Relaxed structures from a DFT study of an adlayer of N(CH3)3 on Ru(0001)

They can include metastable forms and reference structures, such as a clean host or a free molecule. Learned potentials proposed many of the starting structures, and made any amorphous part.

A slab (C3H9NRu64), relaxed in rev-vdW-DF2 with the first 32 atoms held:
77
Lattice="10.8425 0 0 -5.4212 9.3898 0 0 0 25" pbc="T T F"
Ru 0 1.565 6
Ru 2.711 1.565 6
Ru 5.421 1.565 6
Ru 8.132 1.565 6
Ru -1.355 3.912 6
Ru 1.355 3.912 6
Ru 4.066 3.912 6
Ru 6.777 3.912 6
Ru -2.711 6.26 6
Ru 0 6.26 6
Ru 2.711 6.26 6
Ru 5.421 6.26 6
Ru -4.066 8.607 6
Ru -1.355 8.607 6
Ru 1.355 8.607 6
Ru 4.066 8.607 6
Ru 1.355 0.783 8.138
Ru 4.066 0.783 8.138
Ru 6.777 0.783 8.138
Ru 9.487 0.783 8.138
Ru 0 3.13 8.138
Ru 2.711 3.13 8.138
Ru 5.421 3.13 8.138
Ru 8.132 3.13 8.138
Ru -1.355 5.477 8.138
Ru 1.355 5.477 8.138
Ru 4.066 5.477 8.138
Ru 6.777 5.477 8.138
Ru -2.711 7.825 8.138
Ru 0 7.825 8.138
Ru 2.711 7.825 8.138
Ru 5.421 7.825 8.138
Ru 0.014 1.557 10.274
Ru 2.711 1.558 10.274
Ru 5.427 1.56 10.271
Ru 8.139 1.56 10.273
Ru -1.347 3.908 10.272
Ru 1.363 3.908 10.261
Ru 4.072 3.908 10.272
Ru 6.784 3.908 10.262
Ru -2.703 6.258 10.271
Ru 0.008 6.256 10.268
Ru 2.716 6.257 10.265
Ru 5.428 6.257 10.272
Ru -4.06 8.61 10.274
Ru -1.349 8.604 10.262
Ru 1.362 8.602 10.268
Ru 4.073 8.603 10.261
Ru 4.096 0.786 12.322
Ru 6.779 0.775 12.334
Ru 9.465 0.787 12.323
Ru -0.015 3.149 12.322
Ru 2.733 3.149 12.324
Ru 5.424 3.128 12.332
Ru 8.136 3.128 12.332
Ru -1.348 5.478 12.334
Ru 1.358 5.476 12.331
Ru 4.066 5.478 12.333
Ru 6.779 5.476 12.332
Ru -2.7 7.797 12.323
Ru 0.003 7.823 12.331
Ru 2.713 7.823 12.331
Ru 5.415 7.795 12.324
Ru 1.359 0.78 12.426
N 1.355 0.782 14.734
H 3.455 0.521 14.921
H 10.083 0.679 14.903
H 0.531 2.732 14.917
H 2.323 2.665 14.907
H -2.919 8.392 14.908
H 5.5 8.484 14.918
C 2.524 0.044 15.266
C 0.13 0.139 15.264
C 1.409 2.165 15.264
H 2.502 0.048 16.373
H 0.143 0.157 16.371
H 1.415 2.144 16.372

A slab (C3H9NRu64), relaxed in rev-vdW-DF2 with the first 32 atoms held:
77
Lattice="10.8425 0 0 -5.4212 9.3898 0 0 0 25" pbc="T T F"
Ru 0 1.565 6
Ru 2.711 1.565 6
Ru 5.421 1.565 6
Ru 8.132 1.565 6
Ru -1.355 3.912 6
Ru 1.355 3.912 6
Ru 4.066 3.912 6
Ru 6.777 3.912 6
Ru -2.711 6.26 6
Ru 0 6.26 6
Ru 2.711 6.26 6
Ru 5.421 6.26 6
Ru -4.066 8.607 6
Ru -1.355 8.607 6
Ru 1.355 8.607 6
Ru 4.066 8.607 6
Ru 1.355 0.783 8.138
Ru 4.066 0.783 8.138
Ru 6.777 0.783 8.138
Ru 9.487 0.783 8.138
Ru 0 3.13 8.138
Ru 2.711 3.13 8.138
Ru 5.421 3.13 8.138
Ru 8.132 3.13 8.138
Ru -1.355 5.477 8.138
Ru 1.355 5.477 8.138
Ru 4.066 5.477 8.138
Ru 6.777 5.477 8.138
Ru -2.711 7.825 8.138
Ru 0 7.825 8.138
Ru 2.711 7.825 8.138
Ru 5.421 7.825 8.138
Ru 0.007 1.561 10.269
Ru 2.718 1.561 10.264
Ru 5.429 1.561 10.269
Ru 8.139 1.559 10.266
Ru -1.35 3.909 10.266
Ru 1.362 3.909 10.269
Ru 4.074 3.91 10.269
Ru 6.784 3.909 10.267
Ru -2.704 6.255 10.267
Ru 0.009 6.256 10.266
Ru 2.717 6.262 10.274
Ru 5.426 6.258 10.266
Ru -4.06 8.602 10.268
Ru -1.348 8.602 10.27
Ru 1.368 8.6 10.275
Ru 4.068 8.601 10.274
Ru 1.362 0.782 12.328
Ru 4.067 0.782 12.327
Ru 6.772 0.805 12.322
Ru 9.499 0.804 12.325
Ru 0.001 3.131 12.333
Ru 2.714 3.124 12.328
Ru 5.427 3.129 12.334
Ru 8.135 3.126 12.334
Ru -1.35 5.476 12.334
Ru 1.342 5.454 12.324
Ru 4.086 5.46 12.323
Ru 6.778 5.477 12.334
Ru -2.71 7.82 12.334
Ru -0.02 7.817 12.323
Ru 5.449 7.818 12.322
Ru 2.714 7.823 12.432
N 2.713 7.823 14.745
H 6.791 0.067 14.94
H 9.208 0.259 14.913
H 1.969 5.843 14.94
H 3.756 5.98 14.91
H 0.595 7.841 14.912
H 4.8 8.17 14.938
C 2.827 6.445 15.277
C 1.463 8.414 15.278
C 3.85 8.611 15.277
H 2.845 6.468 16.384
H 1.475 8.387 16.385
H 3.822 8.612 16.385

A slab (C6H18N2Ru64), relaxed in rev-vdW-DF2 with the first 32 atoms held:
90
Lattice="10.8425 0 0 -5.4212 9.3898 0 0 0 25" pbc="T T F"
Ru 0 1.565 6
Ru 2.711 1.565 6
Ru 5.421 1.565 6
Ru 8.132 1.565 6
Ru -1.355 3.912 6
Ru 1.355 3.912 6
Ru 4.066 3.912 6
Ru 6.777 3.912 6
Ru -2.711 6.26 6
Ru 0 6.26 6
Ru 2.711 6.26 6
Ru 5.421 6.26 6
Ru -4.066 8.607 6
Ru -1.355 8.607 6
Ru 1.355 8.607 6
Ru 4.066 8.607 6
Ru 1.355 0.783 8.138
Ru 4.066 0.783 8.138
Ru 6.777 0.783 8.138
Ru 9.487 0.783 8.138
Ru 0 3.13 8.138
Ru 2.711 3.13 8.138
Ru 5.421 3.13 8.138
Ru 8.132 3.13 8.138
Ru -1.355 5.477 8.138
Ru 1.355 5.477 8.138
Ru 4.066 5.477 8.138
Ru 6.777 5.477 8.138
Ru -2.711 7.825 8.138
Ru 0 7.825 8.138
Ru 2.711 7.825 8.138
Ru 5.421 7.825 8.138
Ru 0.005 1.558 10.269
Ru 2.719 1.565 10.27
Ru 5.427 1.56 10.262
Ru 8.138 1.561 10.265
Ru -1.349 3.908 10.257
Ru 1.363 3.916 10.271
Ru 4.072 3.913 10.265
Ru 6.784 3.908 10.267
Ru -2.706 6.256 10.265
Ru 0.014 6.251 10.271
Ru 2.711 6.253 10.277
Ru 5.42 6.263 10.28
Ru -4.062 8.601 10.263
Ru -1.347 8.603 10.269
Ru 1.367 8.6 10.264
Ru 4.077 8.595 10.283
Ru 1.367 0.809 12.318
Ru 4.077 0.788 12.326
Ru 6.78 0.778 12.329
Ru 9.469 0.795 12.323
Ru -0.006 3.093 12.319
Ru 2.73 3.116 12.324
Ru 5.422 3.129 12.33
Ru 8.136 3.127 12.329
Ru -1.39 5.482 12.312
Ru 4.071 5.464 12.326
Ru 6.786 5.451 12.323
Ru -2.676 7.815 12.312
Ru -0.007 7.842 12.323
Ru 2.708 7.833 12.325
Ru 1.335 5.466 12.439
Ru 5.45 7.834 12.437
H 1.137 0.474 14.815
H 0.206 3.455 14.816
H -0.939 4.833 14.836
N 1.115 5.375 14.791
N 5.671 7.934 14.794
H -3.124 8.499 14.848
H 6.946 6.252 14.941
H -0.146 7.068 14.938
H 9.616 0.045 15.03
H 2.572 3.857 15.028
H 1.592 7.429 15.039
H 3.2 5.522 15.069
H 5.21 5.878 15.051
H 3.587 7.763 15.066
C 0.028 4.469 15.217
C -4.097 8.854 15.222
C 5.982 6.598 15.348
C 0.817 6.715 15.341
C 2.371 4.878 15.387
C 4.407 8.416 15.387
H -0.011 4.417 16.325
H -4.066 8.912 16.33
H 0.758 6.668 16.448
H 2.296 4.878 16.494
H 6.045 6.649 16.454
H 4.479 8.414 16.494

A slab (C6H18N2Ru64), relaxed in rev-vdW-DF2 with the first 32 atoms held:
90
Lattice="10.8425 0 0 -5.4212 9.3898 0 0 0 25" pbc="T T F"
Ru 0 1.565 6
Ru 2.711 1.565 6
Ru 5.421 1.565 6
Ru 8.132 1.565 6
Ru -1.355 3.912 6
Ru 1.355 3.912 6
Ru 4.066 3.912 6
Ru 6.777 3.912 6
Ru -2.711 6.26 6
Ru 0 6.26 6
Ru 2.711 6.26 6
Ru 5.421 6.26 6
Ru -4.066 8.607 6
Ru -1.355 8.607 6
Ru 1.355 8.607 6
Ru 4.066 8.607 6
Ru 1.355 0.783 8.138
Ru 4.066 0.783 8.138
Ru 6.777 0.783 8.138
Ru 9.487 0.783 8.138
Ru 0 3.13 8.138
Ru 2.711 3.13 8.138
Ru 5.421 3.13 8.138
Ru 8.132 3.13 8.138
Ru -1.355 5.477 8.138
Ru 1.355 5.477 8.138
Ru 4.066 5.477 8.138
Ru 6.777 5.477 8.138
Ru -2.711 7.825 8.138
Ru 0 7.825 8.138
Ru 2.711 7.825 8.138
Ru 5.421 7.825 8.138
Ru 0.005 1.558 10.269
Ru 2.719 1.565 10.27
Ru 5.427 1.56 10.262
Ru 8.138 1.561 10.265
Ru -1.349 3.908 10.257
Ru 1.363 3.916 10.271
Ru 4.072 3.913 10.264
Ru 6.784 3.908 10.267
Ru -2.706 6.256 10.265
Ru 0.014 6.251 10.271
Ru 2.711 6.253 10.277
Ru 5.42 6.263 10.28
Ru -4.062 8.601 10.263
Ru -1.347 8.603 10.269
Ru 1.368 8.6 10.264
Ru 4.077 8.595 10.283
Ru 1.367 0.809 12.319
Ru 4.077 0.788 12.326
Ru 6.78 0.778 12.33
Ru 9.469 0.795 12.324
Ru -0.006 3.093 12.319
Ru 2.73 3.115 12.324
Ru 5.422 3.128 12.33
Ru 8.136 3.127 12.33
Ru -1.39 5.482 12.312
Ru 4.071 5.464 12.326
Ru 6.786 5.451 12.322
Ru -2.675 7.815 12.311
Ru -0.007 7.842 12.323
Ru 2.709 7.833 12.325
Ru 1.335 5.466 12.439
Ru 5.451 7.833 12.437
H 1.148 0.465 14.819
H 0.201 3.458 14.817
H -0.941 4.838 14.836
N 1.114 5.376 14.79
N 5.675 7.928 14.794
H -3.118 8.486 14.845
H 6.946 6.241 14.933
H -0.143 7.071 14.935
H 9.626 0.042 15.036
H 2.569 3.856 15.029
H 5.21 5.871 15.045
H 1.595 7.429 15.037
H 3.2 5.519 15.068
H 3.592 7.762 15.068
C 0.025 4.472 15.218
C -4.089 8.843 15.223
C 5.984 6.589 15.343
C 0.819 6.717 15.34
C 2.37 4.877 15.387
C 4.414 8.412 15.39
H -0.013 4.421 16.326
H -4.055 8.897 16.33
H 6.049 6.637 16.449
H 0.759 6.672 16.447
H 2.295 4.878 16.493
H 4.487 8.407 16.497

A slab (C6H18N2Ru64), relaxed in rev-vdW-DF2 with the first 32 atoms held:
90
Lattice="10.8425 0 0 -5.4212 9.3898 0 0 0 25" pbc="T T F"
Ru 0 1.565 6
Ru 2.711 1.565 6
Ru 5.421 1.565 6
Ru 8.132 1.565 6
Ru -1.355 3.912 6
Ru 1.355 3.912 6
Ru 4.066 3.912 6
Ru 6.777 3.912 6
Ru -2.711 6.26 6
Ru 0 6.26 6
Ru 2.711 6.26 6
Ru 5.421 6.26 6
Ru -4.066 8.607 6
Ru -1.355 8.607 6
Ru 1.355 8.607 6
Ru 4.066 8.607 6
Ru 1.355 0.783 8.138
Ru 4.066 0.783 8.138
Ru 6.777 0.783 8.138
Ru 9.487 0.783 8.138
Ru 0 3.13 8.138
Ru 2.711 3.13 8.138
Ru 5.421 3.13 8.138
Ru 8.132 3.13 8.138
Ru -1.355 5.477 8.138
Ru 1.355 5.477 8.138
Ru 4.066 5.477 8.138
Ru 6.777 5.477 8.138
Ru -2.711 7.825 8.138
Ru 0 7.825 8.138
Ru 2.711 7.825 8.138
Ru 5.421 7.825 8.138
Ru 0.007 1.56 10.267
Ru 2.718 1.561 10.261
Ru 5.428 1.565 10.271
Ru 8.142 1.558 10.267
Ru -1.349 3.909 10.256
Ru 1.363 3.908 10.268
Ru 4.074 3.914 10.263
Ru 6.781 3.916 10.273
Ru -2.71 6.251 10.271
Ru 0.009 6.256 10.264
Ru 2.723 6.263 10.28
Ru 5.435 6.252 10.278
Ru -4.064 8.601 10.264
Ru -1.35 8.602 10.269
Ru 1.365 8.601 10.264
Ru 4.068 8.597 10.281
Ru 1.358 0.779 12.33
Ru 4.063 0.786 12.325
Ru 6.773 0.808 12.317
Ru 9.514 0.798 12.326
Ru 0 3.127 12.328
Ru 2.716 3.128 12.33
Ru 5.406 3.113 12.326
Ru 8.143 3.095 12.318
Ru 1.351 5.449 12.324
Ru -1.314 5.483 12.313
Ru 4.067 5.467 12.324
Ru -2.698 7.843 12.325
Ru -0.029 7.815 12.312
Ru 5.43 7.832 12.323
Ru 6.802 5.467 12.44
Ru 2.69 7.833 12.435
H 7.066 0.502 14.815
H 7.868 3.427 14.815
H -1.797 4.775 14.85
N 7.006 5.367 14.791
N 2.48 7.939 14.794
H 1.159 6.294 14.949
H -2.535 7.027 14.949
H 0.449 8.56 14.86
H 9.413 0.014 15.03
H 5.514 3.882 15.025
H 2.884 5.87 15.046
H -4.264 7.433 15.038
H 4.561 7.718 15.046
H 4.922 5.559 15.052
C 8.068 4.434 15.223
C 1.433 8.888 15.228
C 2.135 6.612 15.35
C -3.509 6.7 15.346
C 5.734 4.9 15.38
C 3.759 8.387 15.381
H 8.096 4.376 16.331
H 1.412 8.951 16.335
H 5.8 4.904 16.487
H -3.46 6.651 16.453
H 2.082 6.664 16.456
H 3.698 8.378 16.488

A slab (C6H18N2Ru64), relaxed in rev-vdW-DF2 with the first 32 atoms held:
90
Lattice="10.8425 0 0 -5.4212 9.3898 0 0 0 25" pbc="T T F"
Ru 0 1.565 6
Ru 2.711 1.565 6
Ru 5.421 1.565 6
Ru 8.132 1.565 6
Ru -1.355 3.912 6
Ru 1.355 3.912 6
Ru 4.066 3.912 6
Ru 6.777 3.912 6
Ru -2.711 6.26 6
Ru 0 6.26 6
Ru 2.711 6.26 6
Ru 5.421 6.26 6
Ru -4.066 8.607 6
Ru -1.355 8.607 6
Ru 1.355 8.607 6
Ru 4.066 8.607 6
Ru 1.355 0.783 8.138
Ru 4.066 0.783 8.138
Ru 6.777 0.783 8.138
Ru 9.487 0.783 8.138
Ru 0 3.13 8.138
Ru 2.711 3.13 8.138
Ru 5.421 3.13 8.138
Ru 8.132 3.13 8.138
Ru -1.355 5.477 8.138
Ru 1.355 5.477 8.138
Ru 4.066 5.477 8.138
Ru 6.777 5.477 8.138
Ru -2.711 7.825 8.138
Ru 0 7.825 8.138
Ru 2.711 7.825 8.138
Ru 5.421 7.825 8.138
Ru 0.005 1.569 10.27
Ru 2.719 1.566 10.265
Ru 5.428 1.562 10.266
Ru 8.138 1.561 10.257
Ru -1.34 3.905 10.273
Ru 1.356 3.905 10.278
Ru 4.068 3.916 10.281
Ru 6.779 3.908 10.269
Ru 2.721 6.246 10.282
Ru -2.701 6.254 10.27
Ru 0.011 6.253 10.264
Ru 5.425 6.255 10.263
Ru -4.057 8.606 10.268
Ru -1.349 8.602 10.262
Ru 1.361 8.604 10.266
Ru 4.073 8.6 10.265
Ru 9.477 0.741 12.314
Ru 1.369 0.764 12.322
Ru 4.068 0.782 12.33
Ru 6.779 0.784 12.33
Ru 2.719 3.117 12.325
Ru 5.426 3.101 12.325
Ru 8.103 3.137 12.318
Ru -1.356 5.498 12.324
Ru 1.351 5.482 12.325
Ru 6.806 5.466 12.316
Ru -2.698 7.826 12.326
Ru 0.002 7.82 12.33
Ru 2.696 7.84 12.321
Ru 5.436 7.856 12.313
Ru -0.016 3.11 12.439
Ru 4.091 5.494 12.436
H 9.132 1.47 14.837
N -0.209 2.972 14.79
H 8.517 3.152 14.809
H 6.401 5.442 14.815
N 4.286 5.636 14.794
H 5.797 7.128 14.85
H 0.62 1.032 14.943
H 3.466 7.581 14.943
H 1.806 2.352 15.044
H 4.849 3.608 15.029
H -0.788 4.996 15.024
H 2.274 6.265 15.048
H 3.097 3.916 15.063
H 0.967 4.701 15.066
C 9.303 2.49 15.215
C 5.619 6.107 15.223
C 0.798 2.042 15.345
C 3.283 6.572 15.348
C -0.007 4.309 15.384
C 4.072 4.3 15.386
H 9.235 2.487 16.323
H 5.684 6.104 16.33
H 0.726 2.017 16.452
H -0.047 4.247 16.491
H 4.105 4.362 16.493
H 3.358 6.599 16.454

A slab (C9H27N3Ru64), relaxed in rev-vdW-DF2 with the first 32 atoms held:
103
Lattice="10.8425 0 0 -5.4212 9.3898 0 0 0 25" pbc="T T F"
Ru 0 1.565 6
Ru 2.711 1.565 6
Ru 5.421 1.565 6
Ru 8.132 1.565 6
Ru -1.355 3.912 6
Ru 1.355 3.912 6
Ru 4.066 3.912 6
Ru 6.777 3.912 6
Ru -2.711 6.26 6
Ru 0 6.26 6
Ru 2.711 6.26 6
Ru 5.421 6.26 6
Ru -4.066 8.607 6
Ru -1.355 8.607 6
Ru 1.355 8.607 6
Ru 4.066 8.607 6
Ru 1.355 0.783 8.138
Ru 4.066 0.783 8.138
Ru 6.777 0.783 8.138
Ru 9.487 0.783 8.138
Ru 0 3.13 8.138
Ru 2.711 3.13 8.138
Ru 5.421 3.13 8.138
Ru 8.132 3.13 8.138
Ru -1.355 5.477 8.138
Ru 1.355 5.477 8.138
Ru 4.066 5.477 8.138
Ru 6.777 5.477 8.138
Ru -2.711 7.825 8.138
Ru 0 7.825 8.138
Ru 2.711 7.825 8.138
Ru 5.421 7.825 8.138
Ru -0.005 1.563 10.285
Ru 2.712 1.571 10.276
Ru 5.427 1.559 10.255
Ru 8.151 1.56 10.277
Ru -1.342 3.917 10.284
Ru 1.368 3.897 10.288
Ru 4.067 3.909 10.262
Ru 6.793 3.904 10.265
Ru 0.001 6.247 10.275
Ru 2.709 6.249 10.265
Ru -2.7 6.251 10.262
Ru 5.429 6.256 10.272
Ru -4.06 8.614 10.267
Ru -1.345 8.604 10.255
Ru 1.36 8.606 10.256
Ru 4.075 8.608 10.26
Ru 4.072 0.748 12.311
Ru 1.367 0.79 12.327
Ru 6.751 0.794 12.309
Ru 0.003 3.128 12.341
Ru 5.464 3.131 12.306
Ru 8.138 3.116 12.326
Ru 1.346 5.476 12.324
Ru 4.081 5.502 12.316
Ru 6.753 5.472 12.315
Ru 0.03 7.845 12.312
Ru 2.695 7.785 12.309
Ru 5.441 7.802 12.313
Ru -2.729 7.857 12.307
Ru 9.471 0.738 12.44
Ru 2.759 3.133 12.44
Ru -1.375 5.512 12.439
H 5.308 3.181 14.718
H -2.697 7.694 14.714
H 2.817 7.896 14.717
N 9.308 0.335 14.847
N 3.191 3.193 14.848
N -1.647 5.855 14.845
H 4.551 1.568 14.896
H 3.981 5.153 14.875
H 7.103 5.558 14.871
H -0.922 7.847 14.895
H 5.189 8.06 14.874
H 1.799 9.359 14.897
H 0.565 0.252 15.054
H 8.075 4.077 15.051
H 2.212 5.053 15.056
H 2.24 1.363 15.193
H 8.198 2.073 15.193
H -0.878 2.298 15.216
C 4.496 2.618 15.218
H 1.162 2.781 15.217
H -0.275 4.306 15.216
H 0.414 5.949 15.191
C -1.804 7.273 15.216
C 2.736 8.882 15.218
C 3.159 4.581 15.341
C -2.832 5.132 15.337
C 5.104 9.059 15.34
C 9.149 1.632 15.52
C 2.147 2.407 15.52
C -0.444 5.345 15.518
H 4.644 2.684 16.318
H -1.936 7.368 16.315
H 2.72 8.72 16.318
H 3.28 4.6 16.445
H -2.91 5.227 16.441
H 5.06 8.945 16.444
H 9.146 1.505 16.623
H 2.258 2.467 16.624
H -0.553 5.413 16.622

A slab (C9H27N3Ru64), relaxed in rev-vdW-DF2 with the first 32 atoms held:
103
Lattice="10.8425 0 0 -5.4212 9.3898 0 0 0 25" pbc="T T F"
Ru 0 1.565 6
Ru 2.711 1.565 6
Ru 5.421 1.565 6
Ru 8.132 1.565 6
Ru -1.355 3.912 6
Ru 1.355 3.912 6
Ru 4.066 3.912 6
Ru 6.777 3.912 6
Ru -2.711 6.26 6
Ru 0 6.26 6
Ru 2.711 6.26 6
Ru 5.421 6.26 6
Ru -4.066 8.607 6
Ru -1.355 8.607 6
Ru 1.355 8.607 6
Ru 4.066 8.607 6
Ru 1.355 0.783 8.138
Ru 4.066 0.783 8.138
Ru 6.777 0.783 8.138
Ru 9.487 0.783 8.138
Ru 0 3.13 8.138
Ru 2.711 3.13 8.138
Ru 5.421 3.13 8.138
Ru 8.132 3.13 8.138
Ru -1.355 5.477 8.138
Ru 1.355 5.477 8.138
Ru 4.066 5.477 8.138
Ru 6.777 5.477 8.138
Ru -2.711 7.825 8.138
Ru 0 7.825 8.138
Ru 2.711 7.825 8.138
Ru 5.421 7.825 8.138
Ru 0.009 1.559 10.268
Ru 2.72 1.556 10.262
Ru 5.427 1.551 10.27
Ru 8.132 1.552 10.262
Ru -1.348 3.912 10.261
Ru 1.362 3.919 10.262
Ru 4.072 3.909 10.259
Ru 6.783 3.916 10.255
Ru -2.691 6.255 10.28
Ru -0.006 6.258 10.285
Ru 2.713 6.264 10.275
Ru 5.428 6.254 10.257
Ru -4.049 8.6 10.271
Ru -1.343 8.612 10.29
Ru 1.365 8.593 10.286
Ru 4.068 8.605 10.263
Ru 1.34 0.761 12.318
Ru 6.772 0.769 12.32
Ru 9.505 0.807 12.316
Ru 0.018 3.107 12.306
Ru 8.119 3.087 12.303
Ru 2.7 3.164 12.303
Ru 5.439 3.156 12.307
Ru 4.072 5.439 12.315
Ru 1.365 5.478 12.325
Ru 6.753 5.499 12.312
Ru -2.709 7.82 12.336
Ru 0.002 7.824 12.342
Ru 5.462 7.83 12.315
Ru 4.061 0.828 12.439
Ru -1.371 5.423 12.441
Ru 2.749 7.827 12.438
H 8.191 3.103 14.64
H 2.555 2.88 14.764
H -0.275 3.234 14.822
H 4.926 3.167 14.779
N 3.086 7.855 14.84
H 5.195 8.076 14.766
H 9.044 0.508 14.935
N 3.955 1.29 14.852
H 7.192 4.577 14.88
N -1.56 4.911 14.86
H 4.612 6.386 14.899
H 1.838 1.251 14.95
H 6.01 1.764 15.005
H 7.298 0.173 15.068
H 0.538 4.798 15.088
H 2.312 5.923 15.099
C 8.12 4.07 15.183
H -2.623 6.677 15.227
H 1.104 7.233 15.151
C 4.438 7.419 15.236
H -0.395 8.915 15.22
C 2.675 1.897 15.258
C 5.038 2.189 15.285
C -0.353 4.211 15.333
H -2.171 8.755 15.252
H -0.852 6.82 15.353
C 2.874 9.213 15.367
C 4.092 0.003 15.543
C 2.115 6.943 15.462
C -1.708 6.18 15.58
H 8.093 3.854 16.273
H 4.55 7.478 16.34
H 2.654 2.042 16.36
H 4.995 2.344 16.385
H -0.41 4.042 16.43
H 2.961 9.215 16.475
H 4.098 0.145 16.646
H 2.2 6.974 16.569
H -1.77 6.007 16.676

A slab (C9H27N3Ru64), relaxed in rev-vdW-DF2 with the first 32 atoms held:
103
Lattice="10.8425 0 0 -5.4212 9.3898 0 0 0 25" pbc="T T F"
Ru 0 1.565 6
Ru 2.711 1.565 6
Ru 5.421 1.565 6
Ru 8.132 1.565 6
Ru -1.355 3.912 6
Ru 1.355 3.912 6
Ru 4.066 3.912 6
Ru 6.777 3.912 6
Ru -2.711 6.26 6
Ru 0 6.26 6
Ru 2.711 6.26 6
Ru 5.421 6.26 6
Ru -4.066 8.607 6
Ru -1.355 8.607 6
Ru 1.355 8.607 6
Ru 4.066 8.607 6
Ru 1.355 0.783 8.138
Ru 4.066 0.783 8.138
Ru 6.777 0.783 8.138
Ru 9.487 0.783 8.138
Ru 0 3.13 8.138
Ru 2.711 3.13 8.138
Ru 5.421 3.13 8.138
Ru 8.132 3.13 8.138
Ru -1.355 5.477 8.138
Ru 1.355 5.477 8.138
Ru 4.066 5.477 8.138
Ru 6.777 5.477 8.138
Ru -2.711 7.825 8.138
Ru 0 7.825 8.138
Ru 2.711 7.825 8.138
Ru 5.421 7.825 8.138
Ru 0.004 1.559 10.268
Ru 2.726 1.554 10.261
Ru 5.432 1.551 10.275
Ru 8.138 1.556 10.259
Ru -1.346 3.922 10.261
Ru 1.36 3.912 10.261
Ru 4.073 3.914 10.253
Ru 6.781 3.909 10.262
Ru -2.699 6.265 10.276
Ru 0.02 6.256 10.287
Ru 2.705 6.255 10.28
Ru 5.428 6.254 10.256
Ru -4.055 8.601 10.262
Ru -1.351 8.595 10.284
Ru 1.354 8.613 10.289
Ru 4.064 8.601 10.27
Ru 1.343 0.803 12.313
Ru 4.078 0.777 12.322
Ru 9.51 0.756 12.315
Ru -0.009 3.106 12.307
Ru 2.73 3.091 12.3
Ru 5.405 3.152 12.305
Ru 8.148 3.164 12.308
Ru 6.777 5.443 12.319
Ru -1.356 5.487 12.324
Ru 4.097 5.496 12.315
Ru 0.002 7.827 12.341
Ru 2.72 7.822 12.336
Ru 5.382 7.824 12.311
Ru 6.796 0.827 12.442
Ru 1.372 5.421 12.44
Ru -2.74 7.831 12.438
H 2.734 3.191 14.682
H 7.951 3.175 14.655
H 1.086 0.223 14.836
H 5.564 2.889 14.847
H 0.347 3.166 14.792
N 1.518 4.923 14.848
H 5.729 7.342 14.849
N -3.072 7.916 14.842
N 6.962 1.305 14.861
H 9.029 1.754 14.89
H 3.625 4.729 14.914
H 6.892 5.99 14.941
H 2.828 0.579 15
H -0.578 4.673 15.031
H 4.866 1.266 15.102
H -1.012 8.141 15.142
C 8.075 2.21 15.192
C 2.727 4.166 15.21
H -1.6 6.459 15.169
H 2.448 6.76 15.229
H 2.691 8.97 15.191
C 5.715 1.917 15.349
C 0.349 4.149 15.3
H 0.668 6.782 15.283
C 6.688 7.018 15.286
H 0.929 8.757 15.348
C -3.392 9.279 15.304
C -1.824 7.486 15.485
C 7.185 0.037 15.566
C 1.557 6.208 15.555
H 8.087 2.42 16.284
H 2.745 3.975 16.306
H 5.768 2.076 16.448
H 0.392 3.988 16.398
H 6.611 7.032 16.395
H -3.505 9.294 16.409
H -1.912 7.533 16.591
H 7.259 0.203 16.662
H 1.588 6.053 16.655
